Relaxed structures: Rh3Sr on amorphous Al2O3

The learned potential PET-MAD made the oxide and the electrode by melting and quenching. DFT then relaxed the atoms toward forces of 0.1 eV/Å.

A periodic stack of oxide and electrode (Al58O87Rh38Sr12), relaxed in r2SCAN:
195
Lattice="10.5 0 0 0 10.5 0 0 0 24.9127" pbc="T T T"
Al 6.834 4.058 0.113
O 9.891 10.041 0.086
O 7.378 8.324 0.26
Al 9.811 3.216 0.661
O 1.727 5.744 0.766
O 6.793 5.729 0.839
Al 0.093 6.207 0.932
O 1.112 3.056 1.34
O 4.301 1.544 1.448
O 8.937 1.79 1.417
O 3.935 4.443 1.458
O 2.537 9.431 1.53
O 9.719 4.783 1.614
O 6.521 0.03 1.681
Al 7.155 1.679 1.706
O 6.402 3.325 1.672
Al 9.771 0.234 1.761
Al 4.763 10.268 1.897
Al 7.144 8.862 1.972
O 0.157 7.594 2.092
Al 2.607 5.336 2.2
O 5.318 8.525 2.205
Al 4.759 3.106 2.276
O 0.752 0.839 2.425
Al 6.896 5.783 2.607
Al 1.726 8.207 2.578
O 8.825 9.471 2.589
O 2.925 6.975 2.895
O 7.698 7.334 2.85
Al 1.176 2.705 3.085
Al 2.207 0.204 3.221
Al 9.409 4.538 3.342
Al 4.535 7.533 3.427
Al 9.335 7.761 3.387
O 5.419 6.015 3.544
O 3.983 10.491 3.501
O 7.153 1.688 3.561
O 2.019 4.38 3.601
O 7.691 4.502 3.576
O 10.138 3.056 3.938
O 5.082 3.388 3.983
O 9.848 6.052 3.963
O 1.405 9.283 3.983
O 2.171 1.723 4.164
Al 6.922 3.221 4.615
Al 5.019 4.916 4.919
Al 7.651 0.706 4.976
O 4.396 8.369 4.953
O 9.467 0.319 5.075
O 9.71 8.106 5.144
Al 4.547 10.133 5.175
Al 9.802 2.061 5.435
Al 2.245 4.823 5.426
Al 0.211 9.514 5.394
O 3.681 5.878 5.54
O 6.232 10.426 5.599
O 8.082 2.336 5.725
Al 9.931 6.359 5.704
Al 2.317 1.908 5.93
O 6.266 4.315 5.982
O 3.063 3.453 6.183
O 0.905 5.567 6.186
O 3.357 0.469 6.285
Al 4.377 7.287 6.432
O 0.662 2.215 6.451
O 6.071 6.965 6.634
O 8.725 5.7 6.697
O 1.038 9.491 6.891
Al 7.062 5.603 7.299
O 3.764 8.501 7.501
Al 2.604 9.844 7.7
Sr 4.767 3.101 7.98
Sr 6.236 9.037 8.154
Sr 0.052 4.13 8.267
Sr 10.315 8.628 9.076
Rh 5.25 5.775 9.343
Rh 7.377 4.302 9.512
Rh 3.112 7.806 9.805
Rh 8.471 0.707 9.855
Rh 7.551 6.848 9.959
Rh 2.579 10.404 10.067
Rh 0.451 1.377 10.165
Rh 3.183 4.979 10.194
Rh 2.782 2.409 10.508
Rh 1.1 6.266 10.831
Rh 9.318 5.339 10.864
Rh 5.414 7.819 10.97
Rh 7.561 9.157 11.085
Sr 5.805 1.194 11.194
Rh 8.731 2.801 11.223
Rh 0.752 3.661 11.474
Rh 9.762 10.207 11.741
Rh 1.354 8.686 11.824
Sr 6.174 5.127 12.155
Rh 3.279 6.852 12.153
Rh 3.791 9.492 12.31
Rh 1.591 0.779 12.453
Rh 3.3 4.026 12.486
Sr 9.137 7.392 13.125
Rh 3.742 1.606 13.208
Rh 9.507 4.199 13.278
Rh 1.295 5.466 13.312
Rh 5.992 8.764 13.304
Rh 9.815 1.668 13.472
Rh 7.396 2.473 13.573
Rh 7.975 10.335 13.658
Rh 1.479 2.999 13.983
Rh 0.298 9.726 14.079
Rh 1.889 7.725 14.25
Rh 5.149 3.346 14.311
Rh 5.669 0.671 14.427
Rh 3.614 5.521 14.598
Rh 2.993 10.145 14.69
Rh 4.324 7.878 15.017
Rh 1.071 1.147 15.594
Rh 6.601 9.1 15.695
Sr 6.593 5.641 15.849
Sr 0.544 5.07 16.105
Sr 8.458 1.209 16.286
Sr 3.749 2.229 16.635
Sr 1.523 8.773 17.245
Al 4.911 8.254 17.32
O 9.708 3.394 17.51
Al 0.693 2.291 17.669
O 1.913 3.604 17.929
O 6.92 4.718 18.288
O 7.158 10.02 18.34
O 1.129 6.402 18.472
O 6.046 7.28 18.536
O 3.685 8.638 18.532
Al 8.471 3.965 18.621
O 9.115 7.791 18.715
Al 2.22 5.039 18.846
Al 7.484 8.369 18.857
O 8.09 2.273 19.126
Al 5.688 5.633 19.165
O 0.355 1.172 19.302
O 3.932 5.293 19.295
Al 6.943 0.878 19.409
Al 10.201 6.722 19.491
O 9.492 5.051 19.724
O 5.44 1.53 19.81
Al 9.383 1.611 20.153
Al 3.454 8.604 20.253
O 1.735 9.188 20.409
O 8.271 0.346 20.631
Al 1.432 0.481 20.594
O 1.724 4.727 20.579
O 7.295 8.301 20.737
O 2.65 1.577 20.903
Al 0.063 4.412 21.019
O 6.094 5.633 20.97
Al 4.312 1.865 21.074
Al 3.358 5.163 21.201
O 3.48 7.074 21.238
O 9.978 2.777 21.292
O 0.009 7.159 21.312
O 4.321 9.714 21.251
O 4.431 3.668 21.373
Al 8.071 9.545 21.748
Al 6.447 7.169 21.757
Al 0.882 8.67 21.929
Al 5.963 4.154 22.053
O 0.453 10.462 22.077
O 7.304 3.041 22.168
O 9.748 4.907 22.505
O 5.069 1.355 22.681
Al 9.332 6.608 22.758
O 9.209 8.649 22.763
Al 5.105 9.872 22.76
O 6.855 10.155 22.834
Al 9.073 3.184 22.88
O 5.35 7.974 22.941
O 3.117 5.416 22.99
Al 7.02 1.443 23.073
O 7.498 6.583 23.06
Al 3.582 7.166 23.106
O 8.801 1.334 23.193
O 2.189 8.456 23.371
Al 10.421 0.743 23.633
O 5.611 4.428 23.79
O 0.184 2.647 24
O 3.389 2.963 24.299
O 1.667 0.696 24.377
Al 4.633 1.627 24.477
O 8.466 3.75 24.51
Al 3.92 4.823 24.493
Al 6.262 6.988 24.527
O 9.836 6.993 24.474
Al 8.999 8.59 24.53
O 4.279 10.221 24.454
O 6.434 1.891 24.701
O 4.446 6.63 24.69
Al 2.556 9.714 24.656
Al 1.8 2.428 24.751

A periodic stack of oxide and electrode (Al58O87Rh38Sr12), relaxed in r2SCAN:
195
Lattice="10.5 0 0 0 10.5 0 0 0 26.6984" pbc="T T T"
O 1.373 1.791 0.141
O 6.814 8.585 0.071
Al 8.695 8.644 0.059
O 2.668 3.925 0.315
Al 2.825 5.75 0.291
O 6.213 3.515 0.491
O 9.067 4.389 0.549
O 6.522 5.991 0.645
Al 5.756 1.807 0.713
Al 0.34 0.466 0.782
O 3.995 1.386 0.922
O 1.7 9.739 1.038
Al 3.521 10.124 1.012
O 1.046 5.95 1.103
Al 1.117 7.803 1.169
Al 2.64 2.51 1.315
Al 5.652 7.499 1.31
Al 7.491 4.7 1.452
O 9.76 8.122 1.467
O 4.044 6.471 1.631
Al 10.178 5.116 1.755
O 4.909 9.289 1.766
O 10.279 1.143 2.34
O 6.367 1.234 2.257
O 8.734 5.968 2.511
O 6.608 7.634 2.794
O 1.892 7.697 2.803
O 8.105 9.693 2.814
Al 6.31 9.976 2.795
Al 8.474 7.878 2.887
O 2.346 2.36 3.031
O 0.212 4.049 3.027
O 7.385 3.977 3.058
Al 3.255 6.518 3.257
Al 0.632 2.359 3.472
Al 6.628 2.46 3.587
Al 9.229 0.408 3.652
O 2.641 5.019 3.935
O 5.021 2.688 4.198
Al 8.066 5.378 4.196
Al 1.018 8.329 4.177
O 7.893 1.454 4.375
O 5.808 9.549 4.412
O 10.173 9.452 4.406
Al 0.788 4.929 4.596
O 4.226 7.322 4.578
O 8.382 7.327 4.598
Al 6.087 7.571 4.582
Al 3.254 3.382 4.71
O 10.417 1.464 4.82
O 6.425 5.792 4.919
O 0.834 6.765 5.032
O 2.274 9.276 4.957
O 9.483 4.832 5.141
O 1.418 3.423 5.402
O 3.435 1.728 5.774
Al 2.742 0.183 5.947
Al 3.361 8.173 5.864
Al 5.153 2.449 6.078
O 6.889 3.285 6.074
O 4.379 4.129 6.123
Al 5.847 9.852 6.15
Al 7.967 1.776 6.175
Al 10.178 9.977 6.163
O 6.629 8.254 6.333
Al 8.229 7.465 6.391
Al 0.528 2.213 6.485
Al 6.15 4.913 6.534
O 6.211 1 6.625
O 4.108 9.63 6.61
O 8.751 0.245 6.744
O 1.155 0.393 6.771
Al 0.715 7.005 6.847
O 9.359 2.838 6.923
O 9.869 8.272 6.891
Al 9.248 4.651 6.97
O 7.92 5.835 7.03
O 2.36 7.513 7.108
O 0.159 5.539 7.5
Rh 4.3 3.8 8.291
Sr 3.634 6.649 8.977
Rh 6.318 5.142 9.132
Rh 10.277 2.641 9.157
Sr 6.491 1.917 9.3
Sr 9.105 9.752 9.29
Sr 2.939 0.771 9.384
Rh 2.226 3.678 9.701
Rh 0.283 5.298 9.738
Rh 8.437 4.391 10.297
Rh 6.371 7.944 10.294
Rh 4.697 4.044 10.823
Rh 0.729 1.049 11.249
Rh 8.698 1.793 11.227
Rh 4.614 9.392 11.288
Rh 0.276 3.496 11.488
Sr 1.126 8.013 11.544
Rh 7.05 10.17 11.464
Rh 6.765 5.89 11.677
Rh 2.398 5.268 11.769
Rh 4.34 6.81 11.78
Rh 8.381 7.851 11.967
Rh 5.119 1.575 12.124
Rh 2.73 2.663 12.069
Rh 6.926 3.436 12.229
Rh 9.695 5.608 12.36
Rh 9.559 10.215 12.44
Rh 2.775 0.131 12.603
Rh 7.354 1.283 13.561
Rh 6.035 7.463 13.681
Rh 3.462 8.332 13.667
Rh 5.398 10.004 13.658
Rh 9.289 3.094 13.776
Rh 1.232 4.205 13.834
Rh 1.017 1.616 13.945
Sr 4.447 4.679 13.959
Rh 7.595 5.346 14
Rh 9.852 7.679 14.133
Rh 7.868 9.243 14.082
Rh 1.005 9.515 14.142
Rh 9.366 0.697 14.987
Rh 9.877 5.358 15.078
Sr 3.493 0.783 15.48
Rh 5.088 8.671 15.798
Rh 6.722 0.107 15.949
Sr 1.896 7.091 15.908
Sr 7.251 3.132 15.966
Sr 7.779 7.455 16.578
Sr 0.371 2.953 16.797
Sr 6.812 0.435 19.146
O 0.37 2.273 19.695
O 6.656 7.25 19.716
O 3.598 8.402 19.718
O 1.825 4.931 20.142
O 8.908 10.256 20.12
O 0.753 9.656 20.189
Al 10.368 0.72 20.313
O 6.152 2.817 20.347
Al 5.016 7.578 20.3
O 4.641 5.674 20.523
O 9.632 7.062 20.501
Al 2.266 8.94 20.666
Al 1.001 3.437 20.82
Al 0.615 6.109 20.777
Al 5.941 4.484 20.884
Al 7.838 6.878 20.929
Al 9.628 8.873 21.049
Al 3.315 4.702 21.282
O 1.754 7.336 21.401
O 2.528 3.05 21.645
O 5.332 8.775 21.682
O 7.006 0.565 21.789
O 7.291 5.348 21.762
O 0.148 4.7 21.922
Al 5.944 2.066 21.99
O 8.034 8.312 21.953
O 10.2 1.137 22.142
O 2.54 10.001 22.133
O 4.97 3.814 22.33
Al 6.875 9.459 22.633
O 4.54 1.086 22.653
Al 8.47 1.236 22.704
O 10.409 9.097 22.658
Al 4.239 9.652 22.827
O 7.475 2.74 22.868
O 3.175 5.506 22.907
Al 3.145 2.103 23.023
Al 2.346 7.022 23.03
Al 1.017 0.011 23.149
Al 7.461 4.443 23.346
Al 0.1 5.069 23.653
O 0.78 6.696 23.835
O 3.356 8.222 23.788
O 8.195 0.01 23.958
O 1.776 1.452 23.965
Al 4.344 4.638 23.991
O 5.705 9.505 23.997
O 8.927 4.867 24.228
Al 10.384 8.25 24.206
O 3.443 3.172 24.439
O 6.132 4.721 24.49
O 1.143 9.448 24.738
O 0.646 3.987 24.975
O 9.212 7.849 25.348
Al 2.652 8.738 25.329
O 8.89 2.284 25.351
Al 1.929 2.786 25.383
Al 8.22 0.763 25.551
Al 9.456 3.827 25.626
O 4.119 5.533 25.66
Al 5.771 9.65 25.726
O 3.99 9.65 26.046
O 6.492 0.746 26.165
Al 5.694 4.94 26.202
O 2.257 7.468 26.453
O 9.309 10.365 26.669

A periodic stack of oxide and electrode (Al58O87Rh38Sr12), relaxed in r2SCAN:
195
Lattice="10.5 0 0 0 10.5 0 0 0 26.4722" pbc="T T T"
O 4.783 2.39 0.007
O 6.985 4.111 0.143
O 4.193 5.317 0.074
O 5.972 10.36 0.1
Al 5.979 8.659 0.184
O 7.743 8.238 0.435
O 0.66 1.706 0.45
Al 5.331 4.032 0.547
Al 0.827 3.465 0.625
Al 5.842 1.27 1.022
Al 2.65 5.322 0.975
O 0.695 9.676 0.962
Al 8.071 3.549 1.345
O 4.762 8.131 1.294
O 9.856 4.021 1.467
O 7.532 1.806 1.615
O 2.37 3.679 1.609
Al 0.507 7.99 1.611
Al 0.922 0.658 1.916
O 1.848 6.612 1.9
Al 7.948 7.897 2.148
O 9.47 7.039 2.21
O 5.09 3.994 2.328
O 4.89 1.353 2.52
O 2.465 0.999 2.667
Al 3.532 2.77 2.674
O 7.856 4.636 2.749
Al 8.242 0.744 2.85
Al 9.507 5.308 2.776
O 6.644 6.976 2.819
Al 4.975 7.675 2.932
O 10.014 0.786 2.974
O 7.749 9.48 3.016
Al 6.186 5.227 3.316
Al 3.895 0.203 3.422
O 0.869 8.329 3.466
Al 1.522 6.665 3.648
O 4.564 6.154 3.753
O 4.438 9.061 3.973
O 0.162 5.586 4.093
O 2.98 3.277 4.31
O 8.024 1.28 4.518
Al 10.016 0.976 4.822
Al 7.71 9.226 4.821
O 3.959 0.927 5.025
O 6.726 4.999 5.015
O 0.076 2.544 5.128
O 2.333 6.555 5.125
Al 0.446 8.934 5.097
O 9.362 9.768 5.226
O 1.172 0.032 5.337
Al 3.974 6.129 5.451
O 7.702 7.688 5.539
Al 4.063 2.679 5.637
Al 1.522 3.299 5.561
O 6.372 10.012 5.779
Al 4.749 9.079 5.869
Al 7.043 1.204 6.004
Al 0.385 5.997 6.028
Al 7.722 6.069 6.084
Al 2.622 0.522 6.185
O 5.825 2.502 6.176
O 4.288 4.51 6.231
Al 6.007 4.252 6.448
O 4.803 7.39 6.356
O 0.431 7.786 6.392
O 1.349 4.661 6.6
O 9.283 5.657 6.627
O 2.618 2.245 6.672
O 3.452 9.694 6.915
O 8.188 1.08 7.298
O 6.795 5.362 7.508
Sr 8.77 9.047 7.708
Al 9.367 1.627 8.499
Sr 1.866 8.437 8.557
Sr 2.314 3.949 8.724
Sr 5.421 6.726 9.045
Sr 8.752 5.163 9.08
Rh 0.019 0.355 10.179
Rh 10.325 2.949 10.166
Rh 9.556 8.43 10.299
Rh 0.471 6.228 10.678
Rh 2.942 6.157 10.874
Rh 7.414 7.944 11.308
Rh 4.963 4.586 11.407
Rh 1.261 8.521 11.645
Sr 7.505 2.003 11.712
Rh 1.448 4.16 11.713
Rh 7.041 5.515 11.969
Sr 2.814 1.428 12.067
Rh 9.48 4.581 12.234
Sr 4.363 8.264 12.404
Rh 9.729 9.965 12.414
Rh 10.43 2.056 12.562
Rh 9.558 7.216 12.581
Rh 3.346 4.971 13.198
Rh 7.205 9.705 13.268
Rh 5.144 3.18 13.639
Rh 1.384 6.67 13.628
Rh 7.284 7.176 13.948
Rh 5.367 0.691 14.005
Rh 1.171 9.371 14.072
Rh 1.017 4.076 14.238
Rh 9.058 0.753 14.524
Rh 7.135 4.681 14.499
Rh 9.17 3.248 14.581
Rh 1.02 1.4 14.735
Rh 9.484 5.819 14.689
Rh 5.002 6.325 14.737
Rh 9.242 8.661 14.676
Rh 3.195 0.065 14.872
Rh 3 7.979 15.122
Rh 6.968 2.176 15.195
Rh 3.055 2.815 15.155
Rh 5.439 8.795 15.228
Rh 2.752 5.372 15.695
Rh 7.415 10.039 15.894
Rh 5.102 4.15 16.002
Sr 0.644 7.652 16.904
Sr 7.316 6.665 17.051
Rh 4.319 6.993 17.06
Sr 4.865 1.19 17.194
Sr 0.341 3.644 17.341
O 4.177 7.659 19.109
O 5.609 10.424 19.206
O 9.243 3.09 19.318
O 1.417 7.813 19.291
O 2.111 5.082 19.354
Al 2.777 6.678 19.549
Al 4.497 9.221 19.8
O 1.205 2.323 19.86
O 6.365 2.724 19.858
Al 7.838 3.815 19.941
O 7.652 5.627 19.888
Al 9.213 6.731 19.874
O 2.899 10.188 19.86
O 0.076 0.004 20.078
Al 1.364 9.293 20.127
Al 6.577 0.951 20.199
Al 9.977 1.813 20.3
O 3.583 2.625 20.32
O 8.289 0.827 20.446
Al 2.12 3.77 20.398
O 8.534 8.28 20.374
Al 2.487 1.248 20.532
Al 5.036 3.429 20.819
O 5.043 5.145 20.804
Al 9.082 9.8 20.857
Al 6.616 5.614 21.359
O 2.788 6.794 21.45
O 4.824 8.801 21.486
O 10.037 6.364 21.586
O 5.821 0.788 21.796
O 7.585 4.036 21.781
O 1.124 8.85 21.839
O 10.108 2.484 22.029
Al 1.137 7.098 22.037
O 1.914 0.937 22.178
O 2.074 3.847 22.199
Al 4.265 7.259 22.377
O 6.163 6.804 22.577
O 9.435 10.108 22.592
O 4.986 3.281 22.662
Al 8.727 3.188 22.91
Al 5.182 9.905 22.894
Al 0.71 10.229 22.983
Al 1.249 2.389 23.087
Al 5.954 1.901 23.165
Al 3.491 4.089 23.301
Al 9.6 6.043 23.33
O 7.699 1.805 23.611
O 6.867 9.463 23.607
O 3.929 5.789 23.706
O 0.788 6.541 23.722
O 4.001 8.673 23.718
Al 8.321 0.081 23.88
O 9.322 4.459 23.895
Al 6.899 7.702 23.88
O 4.859 0.846 24.054
O 0.456 1.233 24.197
O 8.587 7.306 24.25
O 2.787 2.824 24.369
O 1.12 9.315 24.472
Al 2.788 9.094 24.952
Al 3.735 1.553 25.234
Al 4.271 6.557 25.273
O 5.791 7.473 25.277
O 9.219 10.038 25.338
Al 1.168 6.572 25.41
Al 0.642 0.225 25.691
O 2.752 0.189 25.738
O 2.738 7.414 25.662
Al 9.085 8.307 25.713
O 1.381 4.983 26.192
O 10.491 7.46 26.355

A periodic stack of oxide and electrode (Al58O87Rh38Sr12), relaxed in r2SCAN:
195
Lattice="10.5 0 0 0 10.5 0 0 0 25.8168" pbc="T T T"
Al 3.536 1.268 0.085
O 4.421 2.804 0.12
O 7.757 9.636 0.091
O 5.452 7.505 0.337
O 4.788 10.368 0.458
Al 9.031 5.258 0.613
Al 1.746 5.438 0.597
Al 4.148 8.732 0.633
Al 6.059 3.222 0.734
O 0.975 9.644 0.712
O 6.888 1.669 0.846
O 8.231 3.635 0.799
Al 9.581 9.705 0.777
Al 6.485 10.497 0.952
O 9.681 0.973 1.078
O 7.997 6.49 1.138
O 0.133 4.915 1.201
Al 1.121 0.782 1.347
O 1.814 7.101 1.325
Al 6.345 6.434 1.52
O 5.514 4.825 1.58
O 2.878 1.298 1.82
Al 8.564 2.163 1.935
O 2.366 4.419 1.992
O 9.22 9.001 2.334
O 3.67 8.839 2.36
Al 3.978 4.766 2.535
O 6.439 9.67 2.577
Al 0.798 4.027 2.838
O 10.057 2.744 2.912
Al 2.437 7.629 2.903
O 0.862 0.199 3.053
Al 7.715 8.47 3.145
O 6.445 7.131 3.161
O 7.446 2.06 3.277
O 3.734 6.358 3.332
Al 3.328 1.959 3.381
Al 4.856 9.659 3.497
O 4.324 3.466 3.657
Al 10.261 9.407 3.782
O 4.666 0.872 3.94
O 1.79 2.591 4.036
Al 0.341 1.555 4.051
O 1.19 8.158 4.096
O 0.664 5.03 4.298
Al 5.123 6.923 4.379
Al 6.374 1.553 4.504
O 8.741 8.499 4.578
O 9.822 0.374 4.875
O 4.813 8.558 4.852
O 8.218 5.056 5.235
Al 4.733 3.881 5.39
O 5.421 5.521 5.403
O 6.958 0.237 5.473
Al 9.851 5.209 5.569
Al 1.795 4.546 5.725
O 6.019 2.769 5.785
Al 1.213 7.591 5.853
Al 8.577 0.405 6.129
O 3.229 3.697 6.184
O 2.219 6.207 6.163
O 10.082 6.894 6.229
Al 6.999 5.573 6.337
Al 8.671 8.001 6.266
O 0.277 4.006 6.578
O 7.144 7.28 6.651
O 8.628 2.027 6.887
O 1.545 8.854 6.957
O 0.989 1.321 7.058
Sr 5.744 9.373 7.186
O 8.723 9.499 7.188
Al 6.991 2.742 7.415
Al 10.259 2.51 7.631
O 7.045 4.517 7.732
Al 1.611 10.338 7.881
Sr 2.854 2.689 8.428
Sr 2.681 6.701 8.608
Rh 5.385 4.316 9.289
Rh 6.036 1.883 9.453
Rh 3.685 10.424 9.49
Sr 8.916 9.843 9.677
Rh 10.129 2.525 10.09
Rh 4.916 8.312 10.118
Sr 8.169 5.189 10.181
Rh 1.194 0.346 10.256
Rh 0.966 4.761 10.736
Rh 2.478 8.709 10.937
Rh 6.088 10.401 10.911
Rh 3.492 4.229 11.018
Rh 4.154 1.653 11.242
Rh 5.142 6.157 11.199
Rh 7.822 2.036 11.364
Rh 6.987 8.076 11.564
Rh 1.709 2.507 11.66
Rh 5.877 3.634 11.836
Rh 2.51 6.49 11.842
Rh 10.114 1.017 12.243
Rh 0.227 8.922 12.418
Rh 9.943 3.566 12.502
Rh 2.382 0.227 12.584
Rh 10.417 6.28 12.562
Rh 7.993 10.143 12.778
Rh 6.706 6.027 13.202
Rh 5.939 1.223 13.276
Sr 4.741 8.701 13.307
Rh 3.687 2.759 13.486
Rh 1.649 4.594 13.538
Rh 4.234 5.296 13.514
Rh 8.628 7.761 13.488
Rh 8.326 2.103 14.042
Rh 8.574 4.841 14.101
Rh 1.214 1.735 14.347
Rh 2.42 7.068 14.321
Rh 6.215 3.606 14.354
Rh 9.884 10.238 14.497
Rh 1.815 9.39 14.658
Rh 3.675 0.673 14.862
Rh 10.411 3.614 15.302
Sr 10.405 6.918 15.809
Sr 7.093 0.082 15.889
Sr 3.127 4.123 16.274
Sr 7.46 4.277 16.967
Sr 3.463 8.744 17.05
Sr 0.487 0.719 17.255
Al 0.095 4.117 17.669
O 9.364 5.463 18.078
O 1.579 4.99 18.172
O 0.115 8.213 18.349
O 3.994 3.633 18.741
O 10.449 2.716 18.769
O 8.889 0.337 18.944
O 2.429 0.903 18.971
Al 9.745 6.817 19.035
O 7.817 3.173 19.445
O 6.263 5.551 19.433
Al 9.091 1.984 19.567
Al 2.907 2.493 19.561
O 8.287 7.732 19.674
Al 4.693 4.76 19.849
Al 1.901 5.349 19.827
O 2.711 8.672 19.82
Al 1.004 8.367 19.852
Al 3.65 0.007 19.996
Al 8.698 9.494 20.027
O 3.535 6.065 20.251
O 0.66 6.591 20.256
Al 6.89 6.928 20.41
Al 7.143 4.306 20.503
O 2.079 3.726 20.629
O 3.788 1.7 20.918
O 10.323 9.236 20.891
Al 3.767 7.775 21.037
O 5.584 3.763 21.13
O 5.596 7.869 21.069
O 7.5 9.874 21.285
O 9.193 1.744 21.375
O 7.649 5.7 21.556
O 3.993 9.728 21.662
Al 5.803 9.609 21.916
Al 5.016 2.297 22.018
Al 2.381 3.509 22.365
Al 8.012 0.803 22.465
O 6.205 1.068 22.487
O 9.971 4.621 22.498
Al 9.932 2.853 22.572
O 2.985 7.653 22.657
Al 10.328 9.047 22.659
O 2.128 5.192 22.796
O 9.926 7.242 22.812
O 1.126 2.331 22.931
Al 0.567 5.893 23.105
Al 8.526 6.051 23.084
O 3.95 3.216 23.165
O 1.262 9.797 23.344
O 8.912 9.921 23.357
Al 3.42 9.312 23.452
O 5.318 8.913 23.597
O 8.624 2.303 23.685
O 4.807 5.952 23.859
O 7.469 7.319 23.898
Al 1.664 0.924 23.963
Al 3.017 6.349 23.95
O 3.382 0.515 24.14
Al 5.743 7.354 24.316
Al 4.51 4.166 24.619
O 8.795 5.094 24.623
Al 8.357 8.705 24.564
O 1.206 6.519 24.706
Al 8.003 3.485 24.8
O 6.308 3.869 24.839
O 3.024 8.361 25.109
O 3.104 5.081 25.324
O 9.875 8.343 25.35
O 1.647 1.558 25.587
Al 1.197 8.117 25.69
